Relaxed crystal structures

TiTeO4 (Pna21), relaxed in r2SCAN:
{"group": "Pna2_1", "cell": {"a": 5.405, "b": 4.686, "c": 11.412}, "sites": [["Te", "4a", -0.0498, 0.4694, 0.006], ["Ti", "4a", 0.1035, -0.0076, 0.2517], ["O", "4a", -0.1586, 0.1993, 0.2888], ["O", "4a", -0.0717, -0.3196, 0.1687], ["O", "4a", 0.1355, 0.1686, 0.0837], ["O", "4a", -0.186, 0.1611, -0.098]]}

ZrTiO4 (Pca21), relaxed in HSE06:
{"group": "Pca2_1", "cell": {"a": 5.396, "b": 9.573, "c": 5.027}, "sites": [["Zr", "4a", 0.4723, 0.1365, 0.23], ["Ti", "4a", -0.0731, 0.3811, 0.2935], ["O", "4a", 0.1602, 0.0185, 0.0446], ["O", "4a", 0.1579, 0.2558, 0.4111], ["O", "4a", -0.1819, 0.2578, 0.0065], ["O", "4a", -0.1191, 0.4832, 0.6279]]}

TaSbO4 (Cc), relaxed in HSE06:
{"group": "Cc", "cell": {"a": 12.171, "b": 4.946, "c": 5.551, "beta": 100.58}, "sites": [["Ta", "4a", 0.25, 0.2585, 0.022], ["Sb", "4a", -0.0025, 0.3041, 0.2799], ["O", "4a", 0.2099, -0.0162, 0.7557], ["O", "4a", 0.8085, 1.0259, 0.2675], ["O", "4a", 0.0999, 0.4146, 0.963], ["O", "4a", 0.9116, 0.5863, 0.061]]}
